Relaxed surfaces of GeSi4H2 (Cmcm)

Miller indices refer to the conventional cell with roughly a = 23.6 Å, b = 5.5 Å, c = 3.9 Å. A slab's termination, or an adsorbate's site, needn't be the most stable one. Unless it was free, the lattice is the bulk crystal's, which may come from another functional.

A (100) slab (2 Ge, 4 H and 8 Si atoms), relaxed in r2SCAN+D4:
14
Lattice="3.8788 0 0 0 5.4419 0 0 0 24.0395" pbc="T T F"
H 0.97 1.531 6.938
H 2.909 3.911 6.938
Si 0.97 0.662 8.154
Si 2.909 4.78 8.154
Si 0.97 2.055 10.041
Si 2.909 3.387 10.041
Ge 0.97 0.721 12.02
Ge 2.909 4.721 12.02
Si 0.97 2.055 13.998
Si 2.909 3.387 13.998
Si 0.97 0.662 15.885
Si 2.909 4.78 15.885
H 0.97 1.531 17.102
H 2.909 3.911 17.102
